Relaxed structures: RaMnSbF

Films of RaMnSbF were cut with (100) or (101) faces. Each has the bulk's composition, and bare surfaces. Indices refer to the conventional cell of the ordered crystal (P4/nmm). The in-plane lattice was held at the bulk's, and all atoms relaxed.

RaMnSbF (P4/nmm), spin-polarized, not the ground state, relaxed in r2SCAN (doubtful):
{"group": "P4/nmm", "origin": 2, "cell": {"a": 4.61, "c": 10.062}, "sites": [["F", "2b", 0.25, 0.75, 0.5], ["Mn", "2a", 0.25, 0.75, 0], ["Ra", "2c", 0.25, 0.25, 0.6483], ["Sb", "2c", 0.25, 0.25, 0.1622]]}

The (101) surface of RaMnSbF (P4/nmm), 8.2 Å film, spin-polarized, not the ground state, relaxed in PBEsol:
16
Lattice="10.6722 0 0 0 4.4978 0 0 0 20.3931" pbc="T T F"
Ra 2.096 0 6.671
F 3.257 2.249 7.094
Sb 10.159 2.249 7.549
Mn 8.861 0 7.615
Sb 6.545 0 8.774
Mn 7.892 2.249 8.951
F 2.495 0 9.179
Ra 3.916 2.249 9.785
Ra 0.122 0 10.608
F 1.543 2.249 11.214
Mn 6.818 0 11.442
Sb 8.165 2.249 11.619
Sb 4.551 0 12.845
Mn 5.849 2.249 12.778
F 0.781 0 13.299
Ra 1.942 2.249 13.723

The (101) surface of RaMnSbF (P4/nmm), 8.2 Å film, spin-polarized, not the ground state, relaxed in r2SCAN (doubtful):
16
Lattice="11.0654 0 0 0 4.6108 0 0 0 20.3931" pbc="T T F"
Ra 2.071 0 6.681
F 3.187 2.305 7.1
Mn 9.036 0 7.33
Sb 10.463 2.305 7.581
Sb 6.563 0 8.426
F 2.544 0 9.2
Mn 8.041 2.305 9.18
Ra 4.015 2.305 9.719
Ra 0.172 0 10.674
Mn 7.211 0 11.213
F 1.643 2.305 11.193
Sb 8.689 2.305 11.967
Sb 4.789 0 12.813
Mn 6.216 2.305 13.063
F 0.999 0 13.293
Ra 2.115 2.305 13.713
